Relaxed structures: Fm-3m Cu(111) on P63/m Si3N4(10-10)

12 cells of Cu(111) on 3 of Si3N4(10-10), with [01-1] along [1-210]; the film is strained by +0.3% and −0.4% in the plane and +0.1% along its normal. The learned potential PET-MAD placed the film on the substrate, for up to three pairs of terminations. DFT then relaxed up to 6 Å on each side of the interface, with the rest of the substrate held and the rest of the film rigid, and the same atoms of each slab alone.

The interface (Cu72N72Si54), relaxed in r2SCAN+rVV10:
198
Lattice="0 7.5971 0 -8.7082 0 0 0 0 43.2" pbc="T T F"
N -6.529 3.792 6.635
N -3.626 3.792 6.635
N -0.723 3.792 6.635
N -6.533 6.566 6.753
N -3.63 6.566 6.753
N -0.727 6.566 6.753
Si -7.984 7.366 6.814
Si -5.082 7.366 6.814
Si -2.179 7.366 6.814
N -7.983 1.39 6.936
N -5.08 1.39 6.936
N -2.178 1.39 6.936
Si -6.531 2.332 7.341
Si -3.629 2.332 7.341
Si -0.726 2.332 7.341
Si -6.53 5.009 7.709
Si -3.628 5.009 7.709
Si -0.725 5.009 7.709
N -7.982 5.274 8.664
N -5.079 5.274 8.664
N -2.177 5.274 8.664
N -6.531 2.349 9.098
N -3.628 2.349 9.098
N -0.725 2.349 9.098
Si -7.982 2.409 10.04
Si -5.079 2.409 10.04
Si -2.177 2.409 10.04
Si -7.984 5.399 10.4
Si -5.081 5.399 10.4
Si -2.179 5.399 10.4
N -6.533 6.233 10.843
N -3.63 6.233 10.843
N -0.728 6.233 10.843
N -7.983 1.015 11.059
N -5.08 1.015 11.059
N -2.177 1.015 11.059
N -7.983 3.803 11.065
N -5.08 3.803 11.065
N -2.177 3.803 11.065
Si -6.531 0.215 11.552
Si -3.628 0.215 11.552
Si -0.726 0.215 11.552
Si -7.982 3.583 12.787
Si -5.08 3.583 12.787
Si -2.177 3.583 12.787
N -6.531 0 13.266
N -3.628 0 13.266
N -0.726 0 13.266
N -6.531 2.776 13.287
N -3.628 2.776 13.287
N -0.726 2.776 13.287
N -7.982 5.169 13.488
N -5.08 5.169 13.488
N -2.177 5.169 13.488
Si -6.531 6.005 13.937
Si -3.628 6.005 13.937
Si -0.726 6.005 13.937
Si -6.531 1.377 14.309
Si -3.628 1.377 14.309
Si -0.726 1.377 14.309
N -7.982 1.406 15.258
N -5.08 1.406 15.258
N -2.177 1.406 15.258
N -6.531 6.191 15.66
N -3.628 6.191 15.66
N -0.726 6.191 15.66
Si -7.982 6.22 16.608
Si -5.08 6.22 16.608
Si -2.177 6.22 16.608
Si -7.982 1.592 16.981
Si -5.08 1.592 16.981
Si -2.177 1.592 16.981
N -6.531 2.428 17.43
N -3.628 2.428 17.43
N -0.726 2.428 17.43
N -7.982 4.821 17.631
N -5.08 4.821 17.631
N -2.177 4.821 17.631
N -7.982 0 17.652
N -5.08 0 17.652
N -2.177 0 17.652
Si -6.531 4.014 18.131
Si -3.628 4.014 18.131
Si -0.726 4.014 18.131
Si -7.982 7.382 19.366
Si -5.08 7.382 19.366
Si -2.177 7.382 19.366
N -6.534 3.813 19.837
N -3.625 3.813 19.837
N -0.725 3.81 19.839
N -6.531 6.578 19.887
N -3.628 6.578 19.886
N -0.726 6.576 19.883
N -7.985 1.379 20.036
N -5.08 1.381 20.033
N -2.174 1.379 20.036
Si -6.534 2.214 20.481
Si -3.626 2.214 20.48
Si -0.725 2.213 20.493
Si -6.532 5.172 20.912
Si -3.627 5.171 20.911
Si -0.725 5.17 20.907
N -7.987 5.19 21.874
N -5.079 5.176 21.866
N -2.171 5.189 21.872
N -6.535 2.428 22.185
N -3.623 2.426 22.183
N -0.725 2.427 22.202
Si -7.975 2.39 23.144
Si -5.079 2.378 23.119
Si -2.184 2.387 23.14
Si -5.079 5.145 23.612
Si -7.986 5.169 23.62
Si -2.171 5.169 23.617
N -5.078 0.78 23.817
N -7.972 0.804 23.866
N -2.184 0.803 23.867
N -6.529 6.013 24.078
N -3.627 6.012 24.078
N -0.725 6.013 24.153
N -8.003 3.62 24.325
N -5.079 3.595 24.286
N -2.16 3.619 24.32
Si -6.517 0.096 24.486
Si -3.64 0.096 24.484
Si -0.724 0.125 24.524
Cu -0.755 2.982 25.879
Cu -5.123 2.993 26.183
Cu -2.908 4.099 26.219
Cu -7.345 4.104 26.257
Cu -7.277 1.584 26.449
Cu -0.751 5.603 26.37
Cu -5.082 0.422 26.521
Cu -2.901 1.584 26.475
Cu -5.119 5.448 26.543
Cu -7.22 6.733 26.59
Cu -2.975 6.706 26.583
Cu -0.73 0.464 26.719
Cu -8.095 2.891 28.343
Cu -1.513 4.167 28.285
Cu -3.721 2.921 28.36
Cu -5.914 4.138 28.391
Cu -8.031 5.401 28.43
Cu -5.852 1.682 28.468
Cu -1.517 1.712 28.546
Cu -3.654 5.376 28.482
Cu -7.985 0.374 28.615
Cu -3.65 0.389 28.555
Cu -5.799 6.695 28.569
Cu -1.478 6.673 28.556
Cu -2.176 0.377 30.548
Cu -4.375 1.659 30.521
Cu -0.019 1.657 30.541
Cu -6.585 2.916 30.5
Cu -2.231 2.942 30.509
Cu -4.41 4.157 30.5
Cu -0.051 4.157 30.469
Cu -6.564 5.416 30.525
Cu -2.196 5.411 30.532
Cu -4.345 6.684 30.546
Cu -6.513 0.38 30.558
Cu -0.001 6.678 30.553
Cu -5.106 0.37 32.571
Cu -0.752 0.37 32.571
Cu -7.283 1.636 32.571
Cu -2.929 1.636 32.571
Cu -5.106 2.902 32.571
Cu -0.752 2.902 32.571
Cu -7.283 4.169 32.571
Cu -2.929 4.169 32.571
Cu -5.106 5.435 32.571
Cu -0.752 5.435 32.571
Cu -7.283 6.701 32.571
Cu -2.929 6.701 32.571
Cu -8.008 0.364 34.603
Cu -3.653 0.364 34.603
Cu -5.83 1.63 34.603
Cu -1.476 1.63 34.603
Cu -8.008 2.896 34.603
Cu -3.653 2.896 34.603
Cu -5.83 4.162 34.603
Cu -1.476 4.162 34.603
Cu -8.008 5.428 34.603
Cu -3.653 5.428 34.603
Cu -5.83 6.694 34.603
Cu -1.476 6.694 34.603
Cu -6.551 0.364 36.631
Cu -2.196 0.364 36.631
Cu -4.373 1.63 36.631
Cu -0.019 1.63 36.631
Cu -6.551 2.896 36.631
Cu -2.196 2.896 36.631
Cu -4.373 4.162 36.631
Cu -0.019 4.162 36.631
Cu -6.551 5.429 36.631
Cu -2.196 5.429 36.631
Cu -4.373 6.695 36.631
Cu -0.019 6.695 36.631

The strained slab of Fm-3m Cu(111) alone (Cu72), relaxed in r2SCAN+rVV10:
72
Lattice="0 7.5971 0 -8.7082 0 0 0 0 24" pbc="T T F"
Cu -5.144 0.369 6.897
Cu -0.79 0.369 6.896
Cu -7.321 1.635 6.897
Cu -2.967 1.635 6.897
Cu -5.144 2.901 6.897
Cu -0.79 2.901 6.897
Cu -7.321 4.168 6.897
Cu -2.967 4.168 6.896
Cu -5.144 5.434 6.897
Cu -0.79 5.434 6.897
Cu -7.321 6.7 6.897
Cu -2.967 6.7 6.896
Cu -8.029 0.369 8.926
Cu -3.675 0.369 8.926
Cu -5.853 1.635 8.926
Cu -1.498 1.635 8.926
Cu -8.029 2.902 8.926
Cu -3.675 2.901 8.926
Cu -5.852 4.168 8.926
Cu -1.498 4.168 8.926
Cu -8.03 5.434 8.926
Cu -3.675 5.434 8.926
Cu -5.852 6.7 8.926
Cu -1.498 6.7 8.926
Cu -6.535 0.369 10.976
Cu -2.181 0.369 10.976
Cu -4.359 1.635 10.976
Cu -0.004 1.636 10.976
Cu -6.535 2.902 10.976
Cu -2.181 2.902 10.976
Cu -4.359 4.168 10.976
Cu -0.004 4.168 10.976
Cu -6.536 5.434 10.976
Cu -2.182 5.434 10.976
Cu -4.358 6.7 10.976
Cu -0.004 6.7 10.976
Cu -5.103 0.369 13.018
Cu -0.749 0.369 13.018
Cu -7.28 1.635 13.018
Cu -2.926 1.635 13.018
Cu -5.103 2.901 13.018
Cu -0.749 2.901 13.018
Cu -7.28 4.167 13.018
Cu -2.926 4.167 13.018
Cu -5.103 5.434 13.018
Cu -0.749 5.434 13.018
Cu -7.28 6.7 13.018
Cu -2.926 6.7 13.018
Cu -8.005 0.362 15.051
Cu -3.651 0.362 15.051
Cu -5.828 1.629 15.051
Cu -1.474 1.629 15.051
Cu -8.005 2.895 15.051
Cu -3.651 2.895 15.051
Cu -5.828 4.161 15.051
Cu -1.474 4.161 15.051
Cu -8.005 5.427 15.051
Cu -3.651 5.427 15.051
Cu -5.828 6.693 15.051
Cu -1.474 6.693 15.051
Cu -6.548 0.363 17.079
Cu -2.194 0.363 17.079
Cu -4.371 1.629 17.079
Cu -0.017 1.629 17.079
Cu -6.548 2.895 17.079
Cu -2.194 2.895 17.079
Cu -4.371 4.161 17.079
Cu -0.017 4.161 17.079
Cu -6.548 5.428 17.079
Cu -2.194 5.428 17.079
Cu -4.371 6.694 17.079
Cu -0.017 6.694 17.079
